Relaxed surfaces of CuZn2InSe4 (I-42m)

Miller indices refer to the conventional cell with roughly a = 5.7 Å, c = 11.5 Å. A slab's termination, or an adsorbate's site, needn't be the most stable one. Unless it was free, the lattice is the bulk crystal's, which may come from another functional.

A (102) slab (6 Cu, 6 In, 24 Se and 12 Zn atoms), relaxed in r2SCAN:
48
Lattice="5.7342 0 0 0 16.2392 0 0 0 24.6603" pbc="T T F"
Se 4.267 1.859 6.964
Se 4.382 10.122 7.04
Se 4.25 14.173 7.081
Se 4.23 6.152 7.182
Cu 5.298 12.185 7.743
Zn 5.418 16.1 7.736
In 5.345 3.941 7.846
Zn 5.44 8.159 7.838
Cu 3.114 2.054 9.07
Zn 2.983 14.196 9.11
Se 1.616 0.072 9.182
In 2.978 10.279 9.192
Zn 2.909 6.12 9.264
Se 1.378 12.313 9.266
Se 1.628 4 9.429
Se 1.492 8.089 9.409
Se 4.333 2.12 11.207
Se 4.466 6.114 11.214
Zn 0.048 12.198 11.342
Se 4.259 14.153 11.291
In 0.114 16.205 11.312
Zn 0.106 4.066 11.423
Cu 0.054 8.151 11.363
Se 4.424 10.139 11.382
Zn 2.973 2.069 13.237
In 2.981 6.169 13.349
Zn 2.915 10.176 13.319
Se 1.557 12.236 13.278
Cu 2.921 14.224 13.297
Se 1.599 0.021 13.446
Se 1.392 8.221 13.369
Se 1.466 4.016 13.453
Se 4.496 2.135 15.231
Se 4.359 14.285 15.252
Zn 0.042 0.015 15.396
Se 4.245 10.062 15.394
Se 4.483 6.063 15.478
In 0.111 12.095 15.468
Cu 0.247 4.081 15.59
Zn 0.116 8.178 15.551
In 2.478 2.194 16.814
Zn 2.573 14.215 16.822
Zn 2.551 6.275 16.924
Cu 2.431 10.189 16.917
Se 1.363 16.222 17.478
Se 1.382 8.201 17.58
Se 1.515 12.253 17.62
Se 1.4 4.276 17.696

A (110) slab (3 Cu, 3 In, 12 Se and 6 Zn atoms), relaxed in r2SCAN with the first 8 atoms held:
24
Lattice="7.0347 0 0 -2.3605 6.6268 0 0 0 24.5929" pbc="T T F"
In 0 0 11.225
Se 0.029 2.602 11.225
Cu 2.337 3.313 11.225
Se 2.233 5.726 11.225
Se 3.543 2.463 13.136
Zn 3.517 0 13.252
Zn -1.18 3.313 13.252
Se -1.154 5.776 13.368
Se -0.185 2.453 7.048
Se 2.302 5.978 7.048
In 2.004 3.548 7.68
Cu 6.708 0.23 7.752
Zn -1.144 3.271 9.131
Se -1.118 5.751 9.107
Zn 1.209 6.607 9.131
Se 3.586 2.433 9.35
Se -0.097 2.348 15.25
In 2.308 3.334 15.287
Se 2.43 5.93 15.25
Cu -2.189 6.506 15.473
Zn 3.137 0.16 16.785
Zn 5.576 3.618 16.785
Se 3.508 2.488 17.426
Se -1.227 5.827 17.553

A (101) slab (6 Cu, 6 In, 24 Se and 12 Zn atoms), relaxed in r2SCAN with the first 22 atoms held:
48
Lattice="7.0347 0 0 -2.3605 10.4727 0 0 0 29.7343" pbc="T T F"
Se -0.029 1.493 11.751
Se 2.308 6.729 11.751
Cu 4.698 1.043 12.301
Cu 0 6.279 12.301
Se 3.492 3.061 12.852
Se -1.206 8.298 12.852
Zn 1.18 2.613 13.584
Zn 3.517 7.849 13.584
Se 0.104 4.753 14.17
Se 2.441 9.989 14.17
In 4.698 4.183 14.867
In 0 9.419 14.867
Se 1.154 1.144 15.565
Se 3.492 6.381 15.565
Zn 5.878 0.516 16.15
Zn 1.18 5.753 16.15
Se 4.668 2.536 16.882
Se -0.029 7.773 16.882
Cu 2.36 2.086 17.433
Cu 4.698 7.323 17.433
Se 1.154 4.104 17.984
Se 3.492 9.341 17.984
Se 1.187 7.282 7.544
Se 5.771 2.229 7.595
Cu 6.63 0.236 8.105
Zn -0.677 6.869 8.828
Se 2.474 3.779 8.936
Zn 3.842 1.824 8.97
Se 4.82 8.789 9.125
In 2.292 8.226 9.601
In 0.096 3.085 9.664
Se 5.825 5.234 10.475
Se 1.15 10.468 10.464
Zn 3.436 4.694 10.99
Zn -1.193 9.963 11.054
Zn 5.92 3.593 18.749
Zn 1.2 8.892 18.672
Se 2.412 0.501 19.273
Se 4.698 5.733 19.265
In 6.968 0.072 20.049
In 2.278 5.045 20.144
Se 1.024 7.335 20.606
Zn 3.5 1.997 20.829
Se 5.878 2.273 20.798
Zn -1.414 7.213 20.862
Cu 2.78 8.26 21.655
Se 2.32 3.532 22.132
Se 4.819 8.995 22.189

A (101) slab (6 Cu, 6 In, 24 Se and 12 Zn atoms), relaxed in r2SCAN:
48
Lattice="5.7342 0 0 0 12.8478 0 0 0 29.7343" pbc="T T F"
Se 1.453 4.531 7.541
Se 4.262 10.776 7.581
Cu 5.712 12.382 8.119
Zn 2.626 3.072 8.858
Se 4.139 7.122 8.926
Zn 5.389 9.14 8.951
Se 1.502 0.837 9.123
In 0.093 5.25 9.545
In 2.951 11.582 9.687
Se 4.352 3.217 10.472
Se 1.454 9.573 10.465
Zn 2.938 7.608 10.99
Zn 0.019 1.273 11.076
Se 1.497 5.777 11.716
Se 4.406 12.197 11.766
Cu 2.894 3.892 12.276
Cu 0.041 10.272 12.294
Se 4.406 8.355 12.834
Se 1.548 1.96 12.876
Zn 2.878 0.017 13.594
Zn 0.022 6.426 13.565
Se 4.226 4.591 14.177
Se 1.378 11.002 14.173
In 2.885 8.985 14.848
In 0.018 2.608 14.886
Se 4.245 0.592 15.561
Se 1.359 7.003 15.557
Zn 0.011 11.576 16.14
Zn 2.889 5.167 16.169
Se 1.539 3.239 16.9
Se 4.415 9.634 16.858
Cu 2.908 1.322 17.44
Cu 0.027 7.701 17.459
Se 4.364 5.817 18.019
Se 1.539 12.245 17.968
Zn 0.071 3.986 18.745
Zn 2.886 10.32 18.658
Se 4.321 2.021 19.269
Se 1.485 8.377 19.262
In 0.084 0.011 20.047
In 2.96 6.344 20.189
Se 4.369 10.757 20.611
Zn 2.522 2.454 20.783
Se 1.272 4.471 20.809
Zn 5.493 8.522 20.876
Cu 2.845 12.06 21.615
Se 1.394 0.818 22.153
Se 4.32 7.063 22.194

A (001) slab (3 Cu, 3 In, 12 Se and 6 Zn atoms), relaxed in r2SCAN:
24
Lattice="5.7342 0 0 0 5.7342 0 0 0 31.5857" pbc="T T F"
Zn 0 2.867 8.394
Se 4.178 1.241 8.498
Se 1.556 4.493 8.498
Cu 0 0 9.928
In 2.867 2.867 10.09
Se 1.321 1.338 11.519
Se 4.413 4.397 11.519
Zn 2.867 0 12.908
Zn 0 2.867 12.928
Se 4.213 1.515 14.317
Se 1.521 4.219 14.317
In 0 0 15.793
Cu 2.867 2.867 15.793
Se 1.521 1.515 17.268
Se 4.213 4.219 17.268
Zn 2.867 0 18.678
Zn 0 2.867 18.657
Se 4.413 1.338 20.067
Se 1.321 4.397 20.067
In 2.867 2.867 21.496
Cu 0 0 21.658
Se 1.556 1.241 23.087
Se 4.178 4.493 23.087
Zn 0 2.867 23.192
